Relaxed structures: Pm-3m Ba3SnO(100) on R-3 CaSnO3(10-14)

3 cells of Ba3SnO(100) on 2 of CaSnO3(10-14), with [010] along [1-210]; the film is strained by +1.2% and −0.2% in the plane and −0.2% along its normal. The learned potential PET-MAD placed the film on the substrate, for up to three pairs of terminations. DFT then relaxed up to 6 Å on each side of the interface, with the rest of the substrate held and the rest of the film rigid, and the same atoms of each slab alone.

The interface (27 Ba, 28 Ca, 93 O and 37 Sn atoms), relaxed in r2SCAN+rVV10:
185
Lattice="5.5036 0 0 0 16.2775 0 0 0 50.4" pbc="T T F"
O 3.832 0.21 7.1
O 3.832 8.349 7.1
O 5.064 5.6 7.725
O 5.064 13.739 7.725
O 0.91 1.284 7.81
O 0.91 9.422 7.81
Sn 5.427 7.565 8.069
Sn 5.427 15.704 8.069
Ca 5.488 3.33 8.18
Ca 5.488 11.469 8.18
Ca 2.918 5.326 8.484
Ca 2.918 13.464 8.484
Sn 2.73 0.902 8.622
Sn 2.73 9.041 8.622
O 3.362 2.914 8.822
O 3.362 11.053 8.822
O 1.753 7.175 8.952
O 1.753 15.313 8.952
O 4.33 8.088 9.718
O 4.33 16.227 9.718
O 1.128 4.163 9.95
O 1.128 12.302 9.95
O 2.09 1.298 10.625
O 2.09 9.437 10.625
O 3.705 5.09 10.676
O 3.705 13.229 10.676
Sn 2.743 3.206 10.891
Sn 2.743 11.345 10.891
Ca 2.737 7.132 11.158
Ca 2.737 15.271 11.158
Ca 0.01 0.783 11.424
Ca 0.01 8.922 11.424
Sn 0.004 4.688 11.602
Sn 0.004 12.827 11.602
O 4.544 2.817 11.811
O 4.544 10.956 11.811
O 0.659 6.604 11.915
O 0.659 14.743 11.915
O 1.628 3.708 12.561
O 1.628 11.846 12.561
O 3.876 7.909 12.942
O 3.876 16.048 12.942
O 4.838 5.008 13.602
O 4.838 13.147 13.602
O 0.962 0.671 13.663
O 0.962 8.81 13.663
Sn 0 6.93 13.893
Sn 0 15.069 13.893
Ca 0 2.704 14.089
Ca 0 10.842 14.089
Ca 2.752 4.496 14.392
Ca 2.752 12.634 14.392
Sn 2.752 0.269 14.589
Sn 2.752 8.408 14.589
O 1.79 6.528 14.818
O 1.79 14.667 14.818
O 3.418 2.191 14.88
O 3.418 10.33 14.88
O 4.379 7.429 15.539
O 4.379 15.568 15.539
O 1.124 3.492 15.92
O 1.124 11.63 15.92
O 2.086 0.591 16.58
O 3.713 4.393 16.641
O 2.086 8.73 16.58
O 3.713 12.531 16.641
Sn 2.752 2.513 16.871
Sn 2.752 10.652 16.871
Ca 2.752 6.425 17.067
Ca 2.752 14.564 17.067
Ca 0 0.079 17.37
Ca 0 8.217 17.37
Sn 0 3.991 17.566
Sn 0 12.13 17.566
O 4.542 2.111 17.796
O 4.542 10.25 17.796
O 0.666 5.913 17.857
O 0.666 14.052 17.857
O 1.628 3.012 18.517
O 1.628 11.151 18.517
O 3.876 7.213 18.898
O 3.876 15.352 18.898
O 4.838 4.312 19.557
O 0.962 8.114 19.619
O 4.838 12.451 19.557
O 0.962 16.253 19.619
Sn 0 6.234 19.848
Sn 0 14.373 19.848
Ca 0 2.008 20.045
Ca 0 10.147 20.045
Ca 2.752 3.8 20.348
Ca 2.752 11.939 20.348
Sn 2.752 7.713 20.544
Sn 2.752 15.851 20.544
O 3.418 1.496 20.835
O 1.79 5.833 20.774
O 3.418 9.634 20.835
O 1.79 13.972 20.774
O 4.379 6.734 21.494
O 4.379 14.872 21.494
O 1.124 2.796 21.876
O 1.124 10.935 21.876
O 2.067 8.045 22.526
O 2.075 16.18 22.538
O 3.728 3.679 22.591
O 3.715 11.831 22.582
Sn 2.764 1.816 22.848
Sn 2.746 9.958 22.828
Ca 2.698 5.694 22.969
Ca 2.73 13.867 22.986
Ca 5.489 7.521 23.308
Ca 5.5 15.659 23.366
Sn 0.035 3.298 23.513
Sn 0.017 11.46 23.492
O 4.528 9.549 23.738
O 4.543 1.397 23.785
O 0.606 5.268 23.792
O 0.666 13.38 23.821
O 1.689 2.364 24.508
O 1.657 10.48 24.501
O 3.589 6.371 24.886
O 3.701 14.497 24.9
O 4.929 3.59 25.432
O 4.869 11.737 25.417
O 0.609 7.463 25.587
O 0.698 15.578 25.651
Sn 5.3 5.585 25.774
Sn 5.403 13.683 25.817
Ca 5.216 9.514 25.947
Ca 5.268 1.361 26.078
Ca 2.864 3.587 26.223
Ca 2.807 11.573 26.209
Sn 2.51 7.024 26.571
Sn 2.691 15.139 26.602
O 1.452 5.206 26.875
O 1.6 13.355 26.895
O 4.099 5.465 27.416
O 4.249 13.71 27.5
O 3.906 2.294 27.65
O 3.897 10.139 27.651
Ba 0.172 3.884 28.919
Ba 0.519 14.421 29.329
Ba 0.359 9.133 29.426
Ba 3.417 11.836 29.458
Ba 3.266 0.993 29.566
O 0.579 0.773 29.656
Ba 3.21 6.364 29.761
O 0.708 11.691 29.824
O 0.54 6.5 29.857
Ba 0.592 0.996 32.14
Sn 3.349 3.673 32.327
Ba 0.559 6.296 32.294
Ba 0.691 11.805 32.277
Sn 3.391 9.083 32.372
Sn 3.397 14.499 32.37
O 0.624 0.944 35.012
Ba 3.376 0.944 35.012
Ba 0.624 3.657 35.012
O 0.624 6.37 35.012
Ba 3.376 6.37 35.012
Ba 0.624 9.083 35.012
O 0.624 11.796 35.012
Ba 3.376 11.796 35.012
Ba 0.624 14.508 35.012
Ba 0.624 0.944 37.727
Sn 3.376 3.657 37.727
Ba 0.624 6.37 37.727
Sn 3.376 9.083 37.727
Ba 0.624 11.796 37.727
Sn 3.376 14.508 37.727
Ba 3.376 0.953 40.417
Ba 0.616 3.662 40.422
Ba 3.376 6.378 40.417
Ba 0.616 9.088 40.422
Ba 3.376 11.804 40.417
Ba 0.616 14.514 40.422
O 0.605 0.951 40.568
O 0.605 6.377 40.568
O 0.605 11.803 40.568
Sn 3.365 3.666 42.819
Sn 3.365 9.092 42.819
Sn 3.365 14.518 42.819
Ba 0.615 0.947 43.291
Ba 0.615 6.373 43.291
Ba 0.615 11.798 43.291

The strained slab of Pm-3m Ba3SnO(100) alone (27 Ba, 9 O and 9 Sn atoms), relaxed in r2SCAN+rVV10:
45
Lattice="5.5036 0 0 0 16.2775 0 0 0 26.88" pbc="T T F"
Ba 0.616 3.64 6.512
Ba 0.616 9.066 6.512
Ba 0.616 14.492 6.512
Ba 3.368 0.927 6.573
Ba 3.368 6.353 6.573
Ba 3.368 11.778 6.573
O 0.614 0.925 6.75
O 0.614 6.351 6.75
O 0.614 11.776 6.75
Sn 3.368 3.64 9.175
Sn 3.368 9.066 9.175
Sn 3.368 14.492 9.175
Ba 0.617 0.927 9.31
Ba 0.617 6.353 9.31
Ba 0.617 11.778 9.31
O 0.618 0.929 12.028
Ba 3.37 0.929 12.028
Ba 0.618 3.642 12.028
O 0.618 6.355 12.028
Ba 3.37 6.355 12.028
Ba 0.618 9.068 12.028
O 0.618 11.781 12.028
Ba 3.37 11.781 12.028
Ba 0.618 14.494 12.028
Ba 0.618 0.929 14.742
Sn 3.37 3.642 14.742
Ba 0.618 6.355 14.742
Sn 3.37 9.068 14.742
Ba 0.618 11.781 14.742
Sn 3.37 14.494 14.742
Ba 3.37 0.938 17.432
Ba 0.61 3.648 17.437
Ba 3.37 6.364 17.432
Ba 0.61 9.074 17.437
Ba 3.37 11.79 17.432
Ba 0.61 14.5 17.437
O 0.599 0.937 17.584
O 0.599 6.362 17.584
O 0.599 11.788 17.584
Sn 3.359 3.652 19.834
Sn 3.359 9.078 19.834
Sn 3.359 14.503 19.834
Ba 0.61 0.932 20.307
Ba 0.61 6.358 20.307
Ba 0.61 11.784 20.307

The interface (27 Ba, 28 Ca, 93 O and 37 Sn atoms), relaxed in r2SCAN+rVV10:
185
Lattice="5.5036 0 0 0 16.2775 0 0 0 50.4" pbc="T T F"
O 3.832 0.21 7.284
O 3.832 8.349 7.284
O 5.064 5.6 7.908
O 5.064 13.739 7.908
O 0.91 1.284 7.994
O 0.91 9.422 7.994
Sn 5.427 7.565 8.253
Sn 5.427 15.704 8.253
Ca 5.488 3.33 8.364
Ca 5.488 11.469 8.364
Ca 2.918 5.326 8.668
Ca 2.918 13.464 8.668
Sn 2.73 0.902 8.806
Sn 2.73 9.041 8.806
O 3.362 2.914 9.005
O 3.362 11.053 9.005
O 1.753 7.175 9.136
O 1.753 15.313 9.136
O 4.33 8.088 9.902
O 4.33 16.227 9.902
O 1.128 4.163 10.134
O 1.128 12.302 10.134
O 2.09 1.298 10.809
O 2.09 9.437 10.809
O 3.705 5.09 10.86
O 3.705 13.229 10.86
Sn 2.743 3.206 11.075
Sn 2.743 11.345 11.075
Ca 2.737 7.132 11.342
Ca 2.737 15.271 11.342
Ca 0.01 0.783 11.608
Ca 0.01 8.922 11.608
Sn 0.004 4.688 11.785
Sn 0.004 12.827 11.785
O 4.544 2.817 11.994
O 4.544 10.956 11.994
O 0.659 6.604 12.099
O 0.659 14.743 12.099
O 1.628 3.708 12.745
O 1.628 11.846 12.745
O 3.876 7.909 13.126
O 3.876 16.048 13.126
O 0.962 0.671 13.847
O 4.838 5.008 13.786
O 0.962 8.81 13.847
O 4.838 13.147 13.786
Sn 0 6.93 14.077
Sn 0 15.069 14.077
Ca 0 2.704 14.273
Ca 0 10.842 14.273
Ca 2.752 4.496 14.576
Ca 2.752 12.634 14.576
Sn 2.752 0.269 14.772
Sn 2.752 8.408 14.772
O 1.79 6.528 15.002
O 1.79 14.667 15.002
O 3.418 2.191 15.063
O 3.418 10.33 15.063
O 4.379 7.429 15.723
O 4.379 15.568 15.723
O 1.124 3.492 16.104
O 1.124 11.63 16.104
O 2.086 0.591 16.763
O 3.713 4.393 16.825
O 2.086 8.73 16.763
O 3.713 12.531 16.825
Sn 2.752 2.513 17.054
Sn 2.752 10.652 17.054
Ca 2.752 6.425 17.251
Ca 2.752 14.564 17.251
Ca 0 0.079 17.554
Ca 0 8.217 17.554
Sn 0 3.991 17.75
Sn 0 12.13 17.75
O 4.542 2.111 17.98
O 0.666 5.913 18.041
O 4.542 10.25 17.98
O 0.666 14.052 18.041
O 1.628 3.012 18.7
O 1.628 11.151 18.7
O 3.876 7.213 19.082
O 3.876 15.352 19.082
O 4.838 4.312 19.741
O 4.838 12.451 19.741
O 0.962 8.114 19.802
O 0.962 16.253 19.802
Sn 0 6.234 20.032
Sn 0 14.373 20.032
Ca 0 2.008 20.228
Ca 0 10.147 20.228
Ca 2.752 3.8 20.531
Ca 2.752 11.939 20.531
Sn 2.752 7.713 20.728
Sn 2.752 15.851 20.728
O 3.418 1.496 21.019
O 1.79 5.833 20.957
O 3.418 9.634 21.019
O 1.79 13.972 20.957
O 4.379 6.734 21.678
O 4.379 14.872 21.678
O 1.124 2.796 22.059
O 1.124 10.935 22.059
O 2.084 8.04 22.692
O 2.108 16.185 22.721
O 3.71 3.699 22.766
O 3.7 11.84 22.867
Sn 2.76 1.833 23.017
Sn 2.748 9.948 22.996
Ca 2.742 5.738 23.229
Ca 2.809 13.919 23.313
Ca 5.496 7.556 23.449
Ca 0.04 15.622 23.416
Sn 0.007 3.307 23.666
Sn 0.014 11.414 23.737
O 4.607 1.39 23.816
O 0.606 5.236 23.891
O 0.673 13.34 23.917
O 4.521 9.568 23.981
O 1.611 10.39 24.644
O 1.689 2.4 24.685
O 3.836 6.602 25.017
O 3.985 14.708 25.123
O 1.006 7.392 25.617
O 4.823 3.586 25.65
Sn 5.468 5.564 25.845
O 4.989 11.738 25.832
O 1.189 15.585 25.754
Ca 5.493 1.216 25.891
Sn 0.167 13.774 25.903
Ca 0.009 9.287 26.177
Ca 2.854 11.193 26.314
Ca 2.86 3.119 26.709
O 1.899 13.13 26.744
Sn 2.723 6.998 26.767
O 1.661 5.123 26.89
O 3.436 9.034 27.001
Sn 2.906 15.102 26.974
O 3.673 0.794 27.06
O 4.359 5.972 27.492
O 4.771 14.23 27.65
Ba 0.008 12.216 28.924
Sn 2.319 8.945 29.012
Ba 5.154 0.326 29.248
Ba 0.32 5.549 29.351
Sn 2.772 3.131 30.035
Sn 2.548 14.308 29.956
Ba 5.43 8.784 31.9
Ba 2.67 11.483 32.048
Ba 5.446 3.199 32.22
Ba 2.757 5.982 32.237
O 0.02 6.131 32.202
O 5.45 11.408 32.249
Ba 2.644 0.604 32.322
Ba 5.383 14.174 32.342
O 5.385 0.543 32.368
Ba 5.457 0.592 34.925
Sn 2.705 3.305 34.925
Ba 5.457 6.018 34.925
Sn 2.705 8.731 34.925
Ba 5.457 11.444 34.925
Sn 2.705 14.156 34.925
Ba 2.705 0.592 37.639
O 5.457 0.592 37.639
Ba 5.457 3.305 37.639
Ba 2.705 6.018 37.639
O 5.457 6.018 37.639
Ba 5.457 8.731 37.639
Ba 2.705 11.444 37.639
O 5.457 11.444 37.639
Ba 5.457 14.156 37.639
Ba 5.451 0.585 40.359
Ba 5.451 6.011 40.359
Ba 5.451 11.437 40.359
Sn 2.7 3.303 40.549
Sn 2.7 8.729 40.549
Sn 2.7 14.154 40.549
O 5.456 0.59 42.909
O 5.456 6.016 42.909
O 5.456 11.442 42.909
Ba 2.696 0.589 43.061
Ba 5.453 3.297 43.096
Ba 2.696 6.015 43.061
Ba 5.453 8.723 43.096
Ba 2.696 11.441 43.061
Ba 5.453 14.149 43.096

The strained slab of Pm-3m Ba3SnO(100) alone (27 Ba, 9 O and 9 Sn atoms), relaxed in r2SCAN+rVV10:
45
Lattice="5.5036 0 0 0 16.2775 0 0 0 26.88" pbc="T T F"
Ba 5.5 0.6 6.62
Ba 5.5 6.028 6.62
Ba 5.5 11.454 6.62
Sn 2.749 3.314 7.127
Sn 2.749 8.74 7.127
Sn 2.748 14.166 7.127
Ba 2.749 0.602 9.425
O 5.5 0.601 9.356
Ba 5.501 3.314 9.421
Ba 2.75 6.028 9.426
O 5.499 6.027 9.356
Ba 5.501 8.74 9.422
Ba 2.75 11.453 9.425
O 5.5 11.453 9.356
Ba 5.5 14.166 9.423
Ba 5.502 0.601 12.148
Sn 2.75 3.313 12.148
Ba 5.502 6.026 12.148
Sn 2.75 8.739 12.148
Ba 5.502 11.452 12.148
Sn 2.75 14.165 12.148
Ba 2.75 0.601 14.863
O 5.502 0.601 14.863
Ba 5.502 3.313 14.863
Ba 2.75 6.026 14.863
O 5.502 6.026 14.863
Ba 5.502 8.739 14.863
Ba 2.75 11.452 14.863
O 5.502 11.452 14.863
Ba 5.502 14.165 14.863
Ba 5.496 0.594 17.582
Ba 5.496 6.019 17.582
Ba 5.496 11.445 17.582
Sn 2.745 3.311 17.772
Sn 2.745 8.737 17.772
Sn 2.745 14.163 17.772
O 5.501 0.599 20.132
O 5.501 6.024 20.132
O 5.501 11.45 20.132
Ba 2.741 0.598 20.284
Ba 5.498 3.306 20.319
Ba 2.741 6.024 20.284
Ba 5.498 8.732 20.319
Ba 2.741 11.449 20.284
Ba 5.498 14.158 20.319
